Relaxed structures: Pm-3n W(110) on Pm-3n Nb3Ge(110)

1 cell of W(110) on 1 of Nb3Ge(110), with [001] along [001]; the film is strained by +1.9% and +1.9% in the plane and −1.3% along its normal. The learned potential PET-MAD placed the film on the substrate, for up to three pairs of terminations. DFT then relaxed up to 6 Å on each side of the interface, with the rest of the substrate held and the rest of the film rigid, and the same atoms of each slab alone.

The interface (8 Ge, 24 Nb and 32 W atoms), relaxed in r2SCAN+rVV10:
64
Lattice="5.1336 0 0 0 7.26 0 0 0 43.2" pbc="T T F"
Ge 0 7.198 7.601
Nb 0 4.489 8.348
Nb 2.566 6.614 8.262
Nb 1.274 1.796 9.215
Nb 3.862 1.802 9.211
Nb 2.569 4.619 9.919
Nb 5.133 6.266 10.104
Ge 0 3.626 11.022
Ge 2.565 7.256 11.018
Nb 0 0.935 11.845
Nb 2.567 2.751 11.821
Nb 1.286 5.442 12.791
Nb 3.85 5.444 12.79
Nb 2.567 0.907 13.677
Nb 0 2.723 13.677
Ge 0 0 14.585
Ge 2.567 3.63 14.585
Nb 0 4.537 15.492
Nb 2.567 6.352 15.492
Nb 1.276 1.838 16.378
Nb 3.858 1.839 16.378
Nb 2.567 4.556 17.276
Nb 0 6.372 17.349
Ge 2.567 0.023 18.204
Ge 0 3.647 18.176
Nb 0.001 0.953 19.117
Nb 2.567 2.752 19.104
Nb 1.266 5.467 20.035
Nb 3.869 5.468 20.036
Nb 0 2.754 20.907
Nb 2.568 0.953 20.952
W 0.001 0.02 21.801
Ge 2.568 3.653 21.818
W 0.002 4.577 22.736
W 2.568 6.356 22.698
W 1.283 1.828 23.567
W 3.852 1.829 23.567
W 2.568 4.538 24.459
W 0.001 6.413 24.45
W 2.568 0.034 25.32
W 0.002 3.656 25.327
W 0.001 0.944 26.21
W 2.568 2.736 26.229
W 1.285 5.472 27.076
W 3.852 5.472 27.076
W 2.569 0.931 27.953
W 0.001 2.756 27.955
W 0 0.028 28.84
W 2.57 3.66 28.842
W 0.002 4.559 29.726
W 2.567 6.389 29.727
W 1.282 1.835 30.611
W 3.855 1.831 30.609
W 2.565 4.538 31.441
W 5.132 6.42 31.469
W 2.57 0.024 32.313
W 0.002 3.632 32.33
W 2.572 2.719 33.275
W 0.005 0.928 33.385
W 1.295 5.445 33.948
W 3.862 5.446 33.948
W 2.583 0.722 34.749
W 0.007 3.034 34.904
W 2.572 3.56 35.603

The slab of Pm-3n Nb3Ge(110) alone (8 Ge and 24 Nb atoms), relaxed in r2SCAN+rVV10:
32
Lattice="5.1336 0 0 0 7.26 0 0 0 28" pbc="T T F"
Ge 0 7.198 7.018
Nb 2.566 6.614 7.679
Nb 0 4.489 7.765
Nb 1.274 1.796 8.632
Nb 3.862 1.802 8.629
Nb 2.569 4.619 9.336
Nb 5.133 6.266 9.522
Ge 0 3.626 10.439
Ge 2.565 7.256 10.436
Nb 2.567 2.751 11.238
Nb 0 0.935 11.262
Nb 1.286 5.442 12.208
Nb 3.85 5.444 12.208
Nb 2.567 0.907 13.095
Nb 0 2.723 13.095
Ge 0 0 14.002
Ge 2.567 3.63 14.002
Nb 0 4.537 14.91
Nb 2.567 6.352 14.91
Nb 1.276 1.819 15.81
Nb 3.858 1.819 15.81
Nb 2.567 4.559 16.718
Nb 0 6.38 16.732
Ge 2.567 0.006 17.572
Ge 0 3.63 17.6
Nb 2.567 2.657 18.509
Nb 0.001 0.984 18.676
Nb 1.288 5.458 19.366
Nb 3.846 5.459 19.367
Nb 2.569 0.897 20.224
Nb 5.132 3.035 20.324
Ge 2.565 3.638 21.032

The strained slab of Pm-3n W(110) alone (32 W atoms), relaxed in r2SCAN+rVV10:
32
Lattice="5.1336 0 0 0 7.26 0 0 0 26.88" pbc="T T F"
W 0.072 7.138 6.635
W 2.611 6.687 7.386
W 0.261 4.329 7.502
W 1.303 1.817 8.261
W 3.901 1.794 8.321
W 2.587 4.526 8.905
W 0.024 6.307 8.987
W 2.568 7.259 9.946
W 0.001 3.628 9.959
W 5.132 0.879 10.823
W 2.552 2.751 10.798
W 1.294 5.431 11.687
W 3.846 5.429 11.685
W 2.568 0.904 12.554
W 0.001 2.729 12.556
W 5.133 0.001 13.44
W 2.569 3.633 13.442
W 0.002 4.532 14.326
W 2.566 6.362 14.328
W 1.282 1.808 15.211
W 3.854 1.804 15.21
W 2.565 4.511 16.041
W 5.131 6.393 16.069
W 0.002 3.605 16.931
W 2.569 7.257 16.914
W 2.572 2.692 17.876
W 0.005 0.901 17.985
W 1.294 5.418 18.549
W 3.862 5.419 18.549
W 2.582 0.695 19.349
W 0.006 3.007 19.505
W 2.572 3.533 20.204

The interface (8 Ge, 24 Nb and 32 W atoms), relaxed in r2SCAN+rVV10:
64
Lattice="5.1336 0 0 0 7.26 0 0 0 40.96" pbc="T T F"
Ge 0 7.198 6.673
Nb 2.566 6.614 7.334
Nb 0 4.489 7.42
Nb 1.274 1.796 8.287
Nb 3.862 1.802 8.284
Nb 2.569 4.619 8.991
Nb 5.133 6.266 9.177
Ge 0 3.626 10.094
Ge 2.565 7.256 10.091
Nb 0 0.935 10.917
Nb 2.567 2.751 10.893
Nb 1.286 5.442 11.863
Nb 3.85 5.444 11.862
Nb 2.567 0.907 12.75
Nb 0 2.723 12.75
Ge 0 0 13.657
Ge 2.567 3.63 13.657
Nb 0 4.537 14.565
Nb 2.567 6.352 14.565
Nb 1.284 1.818 15.456
Nb 3.851 1.829 15.458
Nb 2.571 4.528 16.375
Nb 5.128 6.36 16.423
Ge 2.567 7.245 17.201
Ge 0.018 3.62 17.267
Nb 2.6 2.712 18.133
Nb 0.003 0.978 18.285
Nb 1.231 5.465 19.126
Nb 3.846 5.484 19.105
Nb 2.513 0.795 19.832
Nb 0.105 2.769 20.259
Ge 2.718 3.574 20.662
W 4.965 0.152 21.213
W 2.326 6.079 21.593
W 4.811 4.94 22.109
W 2.306 1.468 22.337
W 4.842 2.16 23.16
W 2.2 4.081 23.23
W 0.976 6.789 24.04
W 3.558 6.782 24.027
W 4.802 4.061 24.845
W 2.246 2.215 24.923
W 4.811 1.325 25.784
W 2.236 4.953 25.789
W 2.241 0.414 26.664
W 4.806 5.844 26.666
W 0.959 3.132 27.535
W 3.522 3.128 27.539
W 4.808 0.412 28.408
W 2.24 5.848 28.409
W 2.239 1.316 29.294
W 4.809 4.944 29.296
W 4.805 2.207 30.184
W 2.241 4.052 30.185
W 0.958 6.76 31.044
W 3.525 6.759 31.046
W 2.241 2.176 31.909
W 4.807 4.082 31.91
W 4.815 1.264 32.886
W 2.239 4.991 32.885
W 2.248 0.326 33.621
W 4.802 5.927 33.623
W 0.966 3.125 34.31
W 3.533 3.129 34.306

The strained slab of Pm-3n W(110) alone (32 W atoms), relaxed in r2SCAN+rVV10:
32
Lattice="5.1336 0 0 0 7.26 0 0 0 25.92" pbc="T T F"
W 4.848 0.006 6.603
W 2.282 6.144 6.602
W 2.281 1.315 7.204
W 4.849 4.835 7.204
W 4.848 2.139 8.092
W 2.281 4.011 8.092
W 0.998 6.705 9.053
W 3.565 6.705 9.053
W 2.282 2.159 9.834
W 4.848 3.992 9.834
W 4.849 1.266 10.75
W 2.282 4.885 10.75
W 2.283 0.36 11.633
W 4.847 5.789 11.634
W 1 3.077 12.504
W 3.563 3.073 12.508
W 4.849 0.358 13.376
W 2.281 5.793 13.378
W 2.28 1.261 14.263
W 4.85 4.889 14.264
W 4.846 2.152 15.153
W 2.282 3.997 15.153
W 0.999 6.705 16.013
W 3.566 6.704 16.015
W 2.282 2.122 16.878
W 4.848 4.027 16.879
W 4.856 1.209 17.854
W 2.28 4.937 17.854
W 2.289 0.271 18.59
W 4.843 5.872 18.592
W 1.007 3.07 19.279
W 3.575 3.074 19.274

The interface (8 Ge, 24 Nb and 32 W atoms), relaxed in r2SCAN+rVV10:
64
Lattice="5.1336 0 0 0 7.26 0 0 0 43.2" pbc="T T F"
Ge 2.57 3.7 7.618
Ge 0.001 7.204 7.617
Nb 0.002 4.425 8.228
Nb 2.567 6.484 8.226
Nb 1.285 1.819 9.183
Nb 3.853 1.822 9.182
Nb 2.568 4.642 10.112
Nb 5.133 6.257 10.115
Ge 2.566 0.022 11.015
Ge 5.133 3.614 11.015
Nb 0.001 0.92 11.887
Nb 2.566 2.716 11.887
Nb 1.283 5.445 12.816
Nb 3.85 5.445 12.816
Nb 2.567 0.907 13.723
Nb 0 2.723 13.723
Ge 0 0 14.631
Ge 2.567 3.63 14.631
Nb 0 4.537 15.538
Nb 2.567 6.352 15.538
Nb 1.297 1.802 16.424
Nb 3.849 1.798 16.419
Nb 0.021 6.325 17.342
Nb 2.594 4.533 17.367
Ge 2.594 7.246 18.219
Ge 0.039 3.614 18.254
Nb 0.037 0.904 19.092
Nb 2.612 2.677 19.17
Nb 3.838 5.384 20.03
Nb 1.3 5.477 20.116
Nb 2.75 0.844 20.962
Nb 0.034 2.643 20.976
W 2.519 3.602 21.816
W 5.035 4.511 22.692
W 2.308 6.381 22.722
W 1.218 1.792 23.572
W 3.8 1.832 23.593
W 2.491 4.532 24.409
W 5.072 6.378 24.387
W 5.081 3.632 25.285
W 2.522 7.251 25.306
W 5.082 0.9 26.19
W 2.51 2.718 26.176
W 1.218 5.44 27.044
W 3.787 5.437 27.041
W 2.517 0.895 27.918
W 5.085 2.72 27.917
W 2.516 3.623 28.803
W 5.086 7.252 28.805
W 5.083 4.522 29.691
W 2.518 6.352 29.689
W 1.238 1.82 30.573
W 3.799 1.816 30.574
W 2.515 4.491 31.432
W 5.082 6.373 31.404
W 2.519 0.019 32.294
W 5.086 3.628 32.276
W 5.089 0.932 33.238
W 2.522 2.723 33.348
W 1.245 5.465 33.911
W 3.811 5.466 33.911
W 5.099 2.929 34.712
W 2.523 0.617 34.867
W 5.089 0.092 35.566

The slab of Pm-3n Nb3Ge(110) alone (8 Ge and 24 Nb atoms), relaxed in r2SCAN+rVV10:
32
Lattice="5.1336 0 0 0 7.26 0 0 0 26.88" pbc="T T F"
Ge 2.57 3.7 6.83
Ge 0.001 7.204 6.828
Nb 0.002 4.425 7.439
Nb 2.567 6.484 7.437
Nb 1.285 1.819 8.394
Nb 3.853 1.822 8.393
Nb 2.568 4.642 9.323
Nb 5.133 6.257 9.326
Ge 2.566 0.022 10.226
Ge 5.133 3.614 10.227
Nb 0.001 0.92 11.098
Nb 2.566 2.716 11.098
Nb 1.283 5.445 12.027
Nb 3.85 5.445 12.027
Nb 2.567 0.907 12.935
Nb 0 2.723 12.935
Ge 0 0 13.842
Ge 2.567 3.63 13.842
Nb 0 4.537 14.75
Nb 2.567 6.352 14.75
Nb 1.284 1.815 15.645
Nb 3.85 1.815 15.645
Nb 2.567 4.536 16.552
Nb 0 6.354 16.552
Ge 2.567 0.02 17.395
Ge 0 3.61 17.395
Nb 0 0.954 18.527
Nb 2.567 2.677 18.527
Nb 1.284 5.446 19.132
Nb 3.85 5.444 19.132
Nb 2.567 0.665 20.036
Nb 0 2.966 20.036
